Relaxed structures: amorphous Al54Ca23Si23 oxide

A learned potential made each cell by melting and quenching, and DFT then relaxed it at 0 K.

A cell of the glass, with its volume free (Al22Ca9O60Si9), relaxed in r2SCAN+rVV10:
100
Lattice="10.9398 0 0 0 10.9398 0 0 0 10.9398" pbc="T T T"
O 5.342 3.193 0.034
O 8.353 9.084 0.037
Al 4.231 10.411 0
O 9.782 6.015 0.144
Ca 3.027 4.961 0.189
O 7.144 5.651 0.408
Al 1.086 1.71 0.512
O 10.62 2.82 0.469
Al 6.263 4.233 1.037
Al 0.365 6.061 1.185
Al 8.598 5.917 1.399
O 0.615 7.788 1.43
O 4.07 0.017 1.639
Ca 3.945 2.248 1.659
Al 8.31 9.048 1.74
O 7.529 3.681 2.144
O 4.969 4.809 2.104
O 1.555 1.613 2.207
O 1.606 5.154 2.2
O 9.81 9.832 2.34
O 8.412 7.401 2.379
O 6.838 9.613 2.424
O 6.038 1.505 2.482
O 8.785 1.415 2.569
O 9.905 5.417 2.583
Al 5.52 10.726 2.628
Al 0.25 8.816 2.711
Si 7.427 2.229 2.873
Ca 10.611 3.099 2.892
Al 9.411 0.116 3.557
Al 1.555 0.489 3.555
O 1.558 9.606 3.617
Si 4.843 5.055 3.698
Si 1.882 5.097 3.834
Al 9.437 6.711 3.777
O 3.384 4.345 4.009
O 4.815 6.61 4.124
O 10.803 7.754 4.073
O 10.858 0.839 4.199
O 4.998 10.343 4.238
Ca 6.653 8.245 4.348
O 7.47 2.282 4.506
O 0.937 4.044 4.591
O 2.106 6.539 4.558
O 5.911 4.299 4.659
O 8.551 9.996 4.652
O 2.544 1.105 4.853
O 8.238 6.59 4.946
Al 1.463 8.182 4.946
Al 4.166 0.483 5.277
Si 6.315 2.902 5.473
O 4.935 2.05 5.563
Al 4.197 6.806 5.804
O 3.077 8.242 6.035
Ca 2.943 3.304 6.133
O 0.669 9.097 6.274
Si 8.419 10.037 6.254
Ca 0.565 0.715 6.352
O 5.871 7.215 6.416
O 6.854 9.769 6.561
Ca 7.624 5.505 6.712
O 9.143 0.46 6.765
O 3.882 5.384 6.761
O 3.758 10.71 6.791
O 6.957 3.221 6.879
O 9.155 8.802 7.083
Si 3.286 9.299 7.299
Al 6.191 8.504 7.509
Si 10.717 8.794 7.607
O 1.799 1.544 8.119
O 4.514 8.604 8.103
Al 4.619 5.021 8.325
O 4.027 3.342 8.426
O 10.825 10.26 8.447
Al 9.361 0.35 8.526
O 2.179 9.424 8.453
O 8.848 6.06 8.608
O 0.136 7.557 8.566
O 6.331 4.998 8.675
Ca 6.438 2.571 9.03
O 7.814 10.753 9.03
Al 1.661 0.051 9.111
O 9.943 1.795 9.117
O 10.787 4.267 9.106
Al 3.056 2.177 9.255
O 6.536 8.303 9.284
Al 10.52 6.002 9.385
O 4.161 6.185 9.588
O 3.522 0.525 9.716
Al 7.743 5.278 9.669
Al 4.739 7.805 9.691
Si 9.937 3.179 9.924
O 8.34 3.618 10.045
Si 7.197 9.678 10.059
Ca 1.526 8.299 10.417
O 1.224 6.058 10.529
O 1.078 0.111 10.746
O 5.959 10.43 10.721
O 2.419 2.744 10.81
O 3.786 8.712 10.792

A cell of the glass, with its volume free (Al22Ca9O60Si9), relaxed in r2SCAN+rVV10:
100
Lattice="10.9016 0 0 0 10.9016 0 0 0 10.9016" pbc="T T T"
O 5.719 3.008 0.156
O 3.42 4.466 0.159
O 9.765 3.499 0.357
O 6.875 10.887 0.427
Si 2.461 9.586 0.53
Ca 4.8 0.821 0.771
Al 2.297 3.389 0.968
O 5.701 6.324 1.218
Al 1.217 7.031 1.258
O 7.721 7.904 1.272
Al 4.224 5.535 1.403
O 3.742 9.926 1.413
O 1.394 8.808 1.54
O 2.952 1.882 1.561
O 7.629 3.908 1.776
Al 7.526 0.567 1.935
Al 9.176 3.068 1.945
Al 6.016 3.305 1.902
O 2.825 6.497 1.886
O 9.083 1.349 1.965
Ca 8.608 5.923 2.191
O 0.052 6.243 2.291
Ca 10.419 10.467 2.383
O 6.182 1.611 2.533
O 4.664 4.227 2.54
O 1.628 3.757 2.583
Si 7.47 8.553 2.71
O 8.163 10.017 2.704
Ca 3.562 8.459 3.057
Al 2.278 2.055 3.17
O 5.926 8.666 3.203
O 9.823 3.956 3.303
Al 0.381 4.849 3.265
O 0.938 1.021 3.611
O 8.304 7.667 3.827
Ca 3.372 4.563 4.311
O 3.291 2.408 4.479
O 6.594 5.439 4.707
O 9.975 10.658 4.723
Ca 5.27 1.456 4.801
Al 5.766 9.329 4.826
O 4.171 9.997 4.761
O 1.065 5.308 4.87
O 2.552 7.612 4.949
Si 0.494 0.469 5.092
O 6.859 10.618 5.073
O 10.763 7.686 5.18
Si 1.191 6.879 5.449
Al 9.076 7.403 5.388
Al 8.473 10.592 5.645
Si 5.751 6.34 5.708
O 1.596 10.407 5.713
O 6.812 2.914 5.784
O 4.193 5.949 5.849
O 5.844 7.927 5.856
O 8.927 5.738 5.967
Al 7.525 4.609 6.079
Al 3.255 10.359 6.232
O 0.16 1.586 6.274
O 8.679 8.914 6.456
Al 3.335 7.305 6.688
O 4.225 0.781 6.815
O 8.459 0.99 6.81
Ca 10.46 4.251 6.839
Si 7.504 2.242 7.137
O 6.359 5.669 7.14
O 1.625 6.758 7.051
O 3.389 8.98 7.413
O 8.301 3.642 7.523
Si 0.099 0.934 7.816
O 10.438 10.262 7.92
Si 9.199 9.145 8.03
O 1.632 0.755 8.289
Al 4.915 1.011 8.349
O 6.429 1.903 8.313
O 4.326 6.936 8.277
O 4.454 4.224 8.4
Si 5.28 5.601 8.416
O 9.873 7.764 8.534
O 10.332 2.088 8.722
Ca 1.216 8.422 8.673
O 10.514 4.863 8.985
O 8.084 9.744 8.962
Al 4.42 8.648 9.069
O 5.162 10.361 9.16
O 3.83 1.792 9.617
O 6.181 5.572 9.717
Al 10.012 6.401 9.75
Al 2.113 1.294 9.85
Al 10.737 3.364 9.867
Al 4.44 3.483 9.972
O 5.979 8.235 9.991
Al 6.708 9.847 9.971
Ca 7.723 3.935 10.14
O 2.96 8.7 10.129
O 1.416 2.827 10.438
O 0.574 7 10.529
O 8.489 6.132 10.588
Al 6.796 6.901 10.892
O 1.64 10.862 10.867

A cell of the glass, with its volume free (Al22Ca10O63Si10), relaxed in r2SCAN+rVV10:
105
Lattice="11.0228 0 0 0 11.0228 0 0 0 11.0228" pbc="T T T"
O 7.446 7.621 0.11
Al 4.359 1.981 0.229
Si 8.574 0.504 0.323
O 8.412 2.111 0.389
O 0.339 9.266 0.424
O 10.896 6.339 0.541
Si 4.117 9.81 0.524
O 5.661 2.986 0.737
Al 6.215 4.607 0.722
O 5.335 6.114 1.078
Al 0.683 7.772 1.14
O 5.468 9.156 1.31
O 7.798 4.647 1.442
Al 6.227 7.555 1.441
O 2.35 7.329 1.494
O 3.254 1.933 1.696
O 3.042 10.119 1.698
Al 8.499 3.091 1.808
O 3.057 4.901 1.84
O 8.683 10.888 1.808
O 10.278 3.363 1.938
Ca 9.423 5.942 2.267
Al 2.487 0.501 2.564
O 0.767 0.938 2.585
Si 2.887 6.294 2.647
Al 3.25 3.408 2.721
O 10.952 7.896 2.741
Ca 6.664 10.633 2.706
O 7.291 7.151 2.808
Ca 10.421 10.17 2.995
Al 0.312 2.556 3.127
O 7.879 2.42 3.314
O 4.86 3.526 3.417
O 4.131 6.87 3.473
O 1.806 3.267 3.735
O 1.645 6.114 3.721
Si 0.637 7.349 4.115
O 3.029 0.107 4.197
Ca 5.752 5.486 4.247
Si 7.338 8.036 4.199
O 8.694 8.925 4.174
O 6.036 8.951 4.157
O 8.702 4.701 4.366
Al 5.633 2.392 4.466
O 6.253 0.745 4.608
O 10.285 2.618 4.579
Ca 3.794 8.831 4.606
Si 8.423 3.124 4.695
O 10.505 6.478 4.811
O 1.369 8.533 4.882
O 10.094 10.814 5.324
O 6.74 3.459 5.37
O 7.493 6.888 5.372
Al 9.024 5.998 5.546
O 4.208 2.187 5.567
Ca 0.96 4.513 5.688
Al 3.468 0.603 5.796
Al 9.045 9.525 5.824
Al 10.106 1.403 5.899
O 4.117 5.253 5.957
Si 6.293 0.015 6.113
O 8.549 2.223 6.112
O 4.756 10.438 6.251
O 7.463 9.977 6.36
Al 3.996 3.585 6.572
O 9.742 8.248 6.799
O 9.661 5.085 6.909
O 1.813 6.165 6.887
O 3.715 7.872 6.92
Al 6.99 2.739 7.107
Si 3.406 6.279 7.068
Ca 1.174 8.331 7.139
O 2.474 0.383 7.208
O 6.399 1.116 7.277
O 0.087 1.601 7.262
O 2.464 3.477 7.362
O 5.409 3.518 7.61
Si 1.181 0.77 8.115
O 7.895 3.627 8.302
Si 8.995 4.747 8.349
Al 9.588 7.658 8.411
Ca 4.598 9.398 8.363
O 4.006 5.729 8.545
O 0.664 10.314 8.632
O 8.396 6.304 8.725
O 0.126 7.105 8.918
O 6.474 8.28 8.948
Al 2.288 3.354 9.094
Al 4.992 4.302 9.059
O 1.471 1.794 9.391
O 10.075 4.453 9.51
O 9.225 9.002 9.481
Al 6.925 6.723 9.651
O 3.886 3.15 9.887
O 1.647 4.704 10
O 6.217 5.147 9.97
Al 0.228 5.71 9.977
Al 10.687 9.928 10.034
Al 7.561 9.122 10.082
O 3.745 8.741 10.378
O 9.976 0.428 10.503
O 7.371 10.735 10.609
Ca 10.69 2.578 10.731
Ca 3.4 6.384 10.752
O 4.508 0.256 10.882

A cell of the glass, with its volume free (Al22Ca9O60Si9), relaxed in r2SCAN+rVV10:
100
Lattice="10.7239 0 0 0 10.7239 0 0 0 10.7239" pbc="T T T"
O 1.278 0.414 0.137
O 2.631 2.791 0.303
Al 5.296 5.701 0.335
Ca 10.215 6.867 0.287
O 3.564 5.613 0.402
O 9.412 2.637 0.452
O 3.132 8.29 0.568
O 3.93 0.089 0.929
O 6.313 1.803 1.001
O 5.378 4.032 0.993
Al 10.666 10.184 0.98
Al 5.678 0.142 1.171
Al 2.6 1.259 1.155
O 0.665 8.616 1.154
Al 3.529 3.9 1.268
O 0.172 4.894 1.598
Si 7.688 6.256 1.556
O 6.065 6.539 1.703
Al 9.519 3.764 1.813
Si 2.109 8.278 1.796
Ca 8.353 1.03 1.948
O 8.062 4.752 2.06
O 8.745 7.352 2.128
O 2 6.777 2.4
O 6.643 10.147 2.408
O 4.176 2.423 2.46
Al 5.849 3.038 2.5
O 9.871 10.22 2.584
O 1.826 1.352 2.723
O 2.643 4.417 2.723
Si 1.307 5.319 2.685
O 2.531 9.216 3.04
O 9.622 2.591 3.064
Al 9.319 8.587 3.27
O 6.877 2.041 3.525
Ca 4.34 6.345 3.538
Al 3.117 1.943 3.778
O 5.441 4.281 4.022
O 0.115 8.276 4.046
O 5.011 8.458 4.04
Al 6.529 9.36 3.975
Ca 0.886 10.556 4.116
O 0.67 5.403 4.163
Al 3.664 9.516 4.354
O 8.035 8.615 4.467
O 3.55 0.499 4.635
Al 9.682 2.46 4.761
Si 6.876 1.39 5.015
Al 0.759 6.98 4.983
O 6.25 10.645 5.149
O 3.394 3.078 5.185
O 2.555 6.782 5.338
O 0.431 1.655 5.358
Si 4.942 3.606 5.426
O 8.423 1.422 5.506
O 9.717 3.906 5.668
O 5.82 2.301 5.904
Ca 1.336 3.88 5.871
O 2.958 9.235 6.004
O 10.703 7.204 6.493
Si 3.067 7.709 6.585
Ca 8.532 7.724 6.743
O 4.976 4.551 6.753
Ca 4.08 0.492 6.935
O 4.656 7.431 6.852
Ca 10.071 0.975 7.221
Al 9.572 4.34 7.308
O 0.465 4.945 7.689
O 8.373 5.494 7.672
O 5.659 9.712 7.857
O 2.254 7.438 7.966
Al 0.551 6.714 8.138
Si 5.458 8.089 8.114
O 8.421 9.948 8.065
O 9.655 2.87 8.322
O 6.89 7.426 8.346
O 1.638 1.702 8.352
Si 4.619 4.411 8.352
O 3.153 4.99 8.59
O 0.441 10.158 8.557
O 4.879 2.919 8.934
O 9.939 7.681 8.922
Al 6.941 10.43 8.946
Al 7.382 5.725 9.063
Al 9.689 9.373 9.117
O 3.114 10.349 9.072
Si 1.649 0.327 9.182
O 7.27 1.419 9.336
O 5.571 5.445 9.28
O 4.44 7.844 9.396
Ca 1.283 3.737 9.468
Al 8.597 2.63 9.644
Al 2.915 6.56 9.625
O 7.412 3.91 9.745
O 1.197 6.217 9.843
Al 6.137 2.72 10.165
Al 4.068 9.461 10.312
O 5.891 9.973 10.366
O 7.923 6.324 10.657
O 9.311 10.093 10.656

A cell of the glass, with its volume free (Al22Ca10O61Si9), relaxed in r2SCAN+rVV10:
102
Lattice="11.0628 0 0 0 11.0628 0 0 0 11.0628" pbc="T T T"
O 6.804 0.004 0.275
Ca 1.194 6.59 0.297
O 9.906 5.846 0.451
Si 1.046 3.04 0.699
Al 3.262 1.43 1.07
Al 2.677 9.67 1.091
O 8.015 3.689 1.435
Al 9.597 4.455 1.449
O 4.893 7.033 1.446
O 2.391 2.839 1.583
O 10.75 3.094 1.643
Al 6.169 5.772 1.626
Al 5.654 10.982 1.589
O 4.405 9.61 1.694
O 2.228 0.15 1.807
O 1.691 8.416 1.892
O 4.748 1.355 1.963
O 7.578 6.602 2.269
O 5.579 4.305 2.38
Al 4.603 8.15 2.758
Al 7.072 3.53 2.917
O 6.711 10.716 2.962
O 10.066 5.039 3.051
Ca 7.971 8.873 3.15
Al 1.563 0.352 3.482
O 11.03 1.067 3.483
Al 10.763 2.89 3.469
Al 8.617 5.896 3.513
Si 1.849 8.324 3.552
Ca 4.234 2.88 3.668
O 3.274 7.619 3.747
O 6.52 2.146 3.761
O 5.84 8.365 3.967
O 1.152 3.617 4.115
O 7.699 4.582 4.143
O 1.908 9.827 4.174
O 9.816 9.814 4.166
Si 6.64 0.617 4.289
O 0.652 7.56 4.334
O 8.992 7.277 4.504
O 2.511 1.265 4.646
O 9.448 2.626 4.617
Al 9.773 0.486 4.738
Al 10.303 8.404 4.997
O 8.01 0.441 5.122
O 5.451 0.347 5.331
Ca 0.375 5.37 5.293
Al 1.887 2.731 5.441
O 5.642 6.253 5.464
Si 5.818 7.901 5.538
Al 8.404 3.737 5.631
O 3.449 3.455 5.773
Ca 3.524 10.548 5.947
O 9.289 5.235 6.084
O 7.323 8.231 6.137
O 6.633 3.77 6.236
O 10.569 0.47 6.282
Al 8.561 6.832 6.316
O 4.713 8.551 6.523
O 0.661 3.049 6.67
Si 6.081 5.212 6.654
O 10.113 7.842 6.723
Al 10.423 1.954 7.093
Ca 6.919 1.17 7.169
O 8.777 2.715 7.158
O 1.361 6.116 7.249
Al 4.111 3.384 7.375
O 7.192 6.141 7.474
O 4.793 5.01 7.644
Al 0.422 7.458 7.838
O 4.967 1.9 7.899
Ca 3.474 6.998 7.925
O 1.667 8.708 8.049
O 2.879 11.032 8.24
Ca 6.959 8.617 8.374
O 2.825 3.009 8.537
Ca 1.001 4.254 8.627
O 7.584 10.636 8.819
Al 3.585 1.465 8.911
O 10.37 1.99 8.902
Al 8.576 3.28 8.871
Si 1.894 9.988 9.03
O 7.088 4.163 9.157
O 9.721 4.613 9.207
Al 6.75 5.854 9.347
O 5.513 7.254 9.344
O 0.454 10.674 9.306
O 10.871 6.987 9.428
O 8.206 6.85 9.713
O 7.773 1.943 9.793
Si 9.606 6.071 9.933
Si 10.782 0.863 10.003
Si 7.893 0.372 10.188
O 3.009 6.55 10.181
O 2.522 9.542 10.453
O 3.963 1.345 10.573
O 9.457 0.245 10.738
Al 4.603 6.68 10.749
O 0.825 1.624 10.937
Ca 6.082 3.046 10.865
O 1.093 4.36 10.896
O 5.879 5.399 10.962

A cell of the glass, with its volume free (Al22Ca9O62Si10), relaxed in r2SCAN+rVV10:
103
Lattice="10.8664 0 0 0 10.8664 0 0 0 10.8664" pbc="T T T"
O 5.87 7.172 0.153
O 0.084 3.736 0.28
Si 5.753 3.825 0.334
Ca 4.999 0.502 0.503
O 2.138 1.582 0.46
Al 0.649 7.714 0.49
O 9.417 10.804 0.606
Al 2.944 5.457 0.689
O 1.213 6.094 0.833
O 4.65 4.856 0.914
Si 8.648 7.492 1.145
O 1.737 8.956 1.173
Al 3.469 8.624 1.357
O 10.131 8.077 1.458
O 6.53 3.164 1.551
Al 5.291 6.414 1.556
O 6.966 0.08 1.71
O 2.283 3.996 1.745
Al 0.627 4.641 1.685
O 8.498 5.957 1.707
O 3.584 6.907 1.786
Si 8.585 0.419 1.894
O 7.595 8.332 2.027
O 8.756 2.021 2.138
Al 2.473 2.257 2.125
O 4.71 9.262 2.395
O 4.03 1.494 2.509
Al 6.444 9.487 2.569
Ca 0.296 9.548 2.911
Al 7.452 2.835 2.991
O 6.003 6.273 3.112
O 10.844 5.078 3.224
O 9.169 10.547 3.231
Al 7.707 5.947 3.287
O 1.296 1.974 3.404
O 8.097 4.272 3.79
O 6.388 1.774 3.925
Si 4.707 1.861 3.988
Si 0.776 6.111 4.249
O 0.331 7.687 4.178
Ca 4.204 7.283 4.277
O 6.699 9.649 4.31
O 4.207 3.287 4.417
O 2.331 5.841 4.392
O 8.466 6.915 4.568
Si 0.568 1.911 4.851
Al 9.456 4.492 4.966
Al 9.275 10.708 5.021
O 0.088 0.371 5.09
O 4.63 0.639 5.093
O 10.173 2.903 5.119
Al 7.444 8.272 5.185
Al 6.451 0.333 5.28
O 10.673 5.728 5.56
O 8.1 0.889 5.709
Al 10.039 7.548 5.678
O 9.002 9.073 5.658
O 6.079 7.408 5.831
Ca 3.13 4.352 5.89
O 3.189 8.132 5.975
O 1.625 2.416 6.051
O 8.396 4.661 6.423
Ca 3.849 10.067 6.825
O 0.404 8.24 6.884
O 6.199 10.317 6.862
Al 2.025 7.664 7.15
Ca 8.666 2.465 7.309
Al 5.604 6.822 7.369
O 9.263 7.058 7.437
Si 2.034 2 7.596
O 4.555 5.425 7.563
Si 8.492 5.628 7.712
O 1.949 5.942 7.683
O 2.178 0.438 7.786
O 3.484 2.809 7.766
O 6.464 1.886 7.893
Si 6.333 0.233 8.263
O 7.041 6.212 8.251
O 5.121 8.123 8.437
Al 10.253 8.325 8.364
O 2.615 8.695 8.542
Al 4.879 2.207 8.622
O 1.047 2.634 8.726
Al 3.261 5.418 8.722
O 4.797 0.419 8.905
O 9.168 4.752 8.871
O 10.125 9.961 8.908
O 9.058 1.77 9.347
Ca 0.363 5.373 9.275
O 7.303 10.522 9.385
Si 3.888 8.193 9.45
O 0.332 7.606 9.66
Ca 1.464 10.421 9.698
Al 8.976 0.101 9.757
O 2.558 4.4 10.017
Al 7.044 6.408 10.041
O 3.424 6.69 9.989
O 5.041 2.682 10.301
Al 1.523 2.95 10.405
O 6.84 4.658 10.352
O 8.478 7.354 10.396
O 3.96 9.277 10.661
Ca 8.767 3.343 10.799
